Relaxed structures: In0.4375Ga0.5625As/In0.4375Al0.5Ga0.0625As on InP(001)

Each layer is strained to the substrate's lattice, and an alloy is one quasirandom cell.

A superlattice of the two layers (Al14As48Ga15In19), relaxed in r2SCAN:
96
Lattice="8.3226 0 0 0 8.3226 0 0 0 34.7844" pbc="T T T"
Ga 4.196 4.192 0.726
In 8.29 4.198 0.712
In 8.293 8.282 0.711
Ga 4.198 8.286 0.753
As 2.184 4.245 2.128
As 6.138 4.177 2.234
As 2.169 8.235 2.157
As 6.159 8.31 2.262
In 2.127 2.095 3.631
Ga 6.187 2.101 3.618
Ga 2.136 6.223 3.586
Ga 6.194 6.226 3.625
As 0.008 6.16 4.912
As 8.209 2.175 5.022
As 4.159 6.242 5.043
As 4.27 2.078 5.153
Ga 8.282 4.205 6.431
Ga 4.189 4.195 6.457
Ga 4.198 8.287 6.467
In 8.288 8.293 6.458
As 2.083 4.163 7.763
As 2.189 0.005 7.855
As 6.225 4.269 7.878
As 6.135 8.222 7.969
In 2.149 2.109 9.4
In 6.189 2.106 9.407
In 2.138 6.22 9.395
Ga 6.187 6.224 9.396
As 8.217 6.238 10.766
As 0.01 2.083 10.884
As 4.271 6.224 10.967
As 4.167 2.091 11.087
Ga 4.201 4.194 12.411
In 8.287 4.199 12.4
Ga 4.203 8.284 12.408
In 8.29 8.283 12.389
As 2.188 4.274 13.811
As 2.179 8.208 13.817
As 6.152 0.002 13.93
As 6.136 4.155 13.924
In 2.134 2.085 15.266
Ga 6.179 2.085 15.315
Ga 2.144 6.235 15.29
Ga 6.189 6.234 15.283
As 8.314 6.158 16.575
As 8.233 2.162 16.676
As 4.181 6.253 16.747
As 4.243 2.063 16.847
Al 4.19 4.186 18.121
Al 8.289 4.191 18.063
In 8.288 8.289 18.12
Al 4.195 8.292 18.183
As 2.065 4.251 19.398
As 6.254 4.182 19.507
As 2.163 8.233 19.571
As 6.159 8.314 19.68
Al 2.089 6.184 20.934
In 2.088 2.136 20.976
Al 6.232 2.139 20.953
Al 6.231 6.193 20.965
As 0.002 6.149 22.301
As 4.155 6.124 22.316
As 4.278 2.188 22.434
As 8.206 2.176 22.417
Al 4.186 4.193 23.84
Ga 8.284 4.199 23.833
In 4.196 8.282 23.845
In 8.284 8.288 23.85
As 2.084 4.166 25.153
As 6.224 4.277 25.266
As 2.078 0.004 25.363
As 6.241 8.218 25.477
In 2.095 2.149 26.842
In 6.227 2.145 26.842
In 2.095 6.182 26.845
Al 6.231 6.187 26.842
As 8.213 6.113 28.292
As 4.274 6.213 28.35
As 0 2.197 28.406
As 4.161 2.096 28.463
Al 4.194 8.287 29.746
Al 4.191 4.187 29.783
Al 8.288 4.191 29.823
In 8.286 8.284 29.785
As 2.1 4.278 31.115
As 6.214 4.156 31.229
As 2.201 8.207 31.171
As 6.114 0.004 31.286
In 2.142 2.094 32.605
Al 6.181 2.091 32.642
Al 2.143 6.229 32.623
Al 6.192 6.231 32.611
As 8.317 6.245 33.86
As 8.231 2.074 33.976
As 4.184 6.237 34.081
As 4.252 2.08 34.191
